Relaxed structures: Fm-3m GeTe(100) on P63/mmc SrAgP(10-10)

2 cells of GeTe(100) on 1 of SrAgP(10-10), with [011] along [1-210]; the film is strained by +4.5% and −1.8% in the plane and +0.1% along its normal. The learned potential PET-MAD placed the film on the substrate, for up to three pairs of terminations. DFT then relaxed up to 6 Å on each side of the interface, with the rest of the substrate held and the rest of the film rigid, and the same atoms of each slab alone.

The interface (12 Ag, 16 Ge, 12 P, 12 Sr and 16 Te atoms), relaxed in r2SCAN+rVV10:
68
Lattice="4.394 0 0 0 8.2512 0 0 0 60.48" pbc="T T F"
Ag 2.198 6.186 7.008
P 0.002 6.184 7.99
Sr 2.201 0.007 9.32
Sr 2.197 4.12 9.318
P 4.393 2.064 10.419
Ag 4.392 6.186 10.52
Ag 2.199 2.063 11.782
P 2.195 6.192 11.783
Sr 0 0 13.047
Sr 0 4.126 13.047
P 2.197 2.063 14.316
Ag 2.197 6.188 14.316
Ag 0 2.063 15.584
P 0 6.188 15.584
Sr 2.197 0 16.852
Sr 2.197 4.126 16.852
P 0 2.063 18.121
Ag 0 6.188 18.121
Ag 2.197 2.063 19.389
P 2.197 6.188 19.389
Sr 0 0 20.658
Sr 0 4.126 20.658
P 2.197 2.063 21.926
Ag 2.197 6.188 21.926
Ag 0 2.063 23.195
P 0 6.188 23.195
Sr 2.197 0 24.463
Sr 2.197 4.126 24.463
P 0.016 2.064 25.723
Ag 0.004 6.19 25.738
Ag 2.217 2.064 26.922
P 2.204 6.191 27.084
Sr 0.017 4.154 28.256
Sr 0.017 8.227 28.258
P 2.183 2.066 29.405
Ag 4.356 2.068 30.613
Te 0.666 4.217 32.543
Te 0.666 8.179 32.547
Ge 2.453 2.072 32.56
Ge 2.641 6.198 32.723
Ge 0.401 0.031 35.452
Te 2.852 2.073 35.504
Ge 0.401 4.115 35.451
Te 2.849 6.199 35.482
Te 0.649 0.011 38.482
Ge 2.846 2.074 38.482
Te 0.649 4.137 38.482
Ge 2.846 6.199 38.482
Ge 0.649 0.011 41.457
Te 2.846 2.074 41.457
Ge 0.649 4.137 41.457
Te 2.846 6.199 41.457
Te 0.649 0.011 44.431
Ge 2.846 2.074 44.431
Te 0.649 4.137 44.431
Ge 2.846 6.199 44.431
Ge 0.649 0.011 47.406
Te 2.846 2.074 47.406
Ge 0.649 4.137 47.406
Te 2.846 6.199 47.406
Te 0.503 0.013 50.486
Te 0.503 4.139 50.486
Ge 2.97 2.078 50.576
Ge 2.97 6.203 50.576
Ge 0.834 0.007 53.257
Ge 0.834 4.133 53.257
Te 2.675 2.068 53.413
Te 2.675 6.193 53.413

The strained slab of Fm-3m GeTe(100) alone (16 Ge and 16 Te atoms), relaxed in r2SCAN+rVV10:
32
Lattice="4.394 0 0 0 8.2512 0 0 0 34.56" pbc="T T F"
Te 0.632 0.014 6.829
Te 0.632 4.14 6.829
Ge 2.501 2.077 7.035
Ge 2.501 6.202 7.035
Ge 0.365 0.015 9.637
Ge 0.365 4.141 9.637
Te 2.818 2.077 9.772
Te 2.818 6.203 9.772
Te 0.554 0.013 12.815
Ge 2.751 2.076 12.815
Te 0.554 4.139 12.815
Ge 2.751 6.202 12.815
Ge 0.554 0.013 15.79
Te 2.751 2.076 15.79
Ge 0.554 4.139 15.79
Te 2.751 6.202 15.79
Te 0.554 0.013 18.765
Ge 2.751 2.076 18.765
Te 0.554 4.139 18.765
Ge 2.751 6.202 18.765
Ge 0.554 0.013 21.74
Te 2.751 2.076 21.74
Ge 0.554 4.139 21.74
Te 2.751 6.202 21.74
Te 0.408 0.015 24.819
Te 0.408 4.141 24.819
Ge 2.876 2.08 24.909
Ge 2.876 6.205 24.909
Ge 0.739 0.01 27.59
Ge 0.739 4.135 27.59
Te 2.58 2.07 27.746
Te 2.58 6.196 27.746
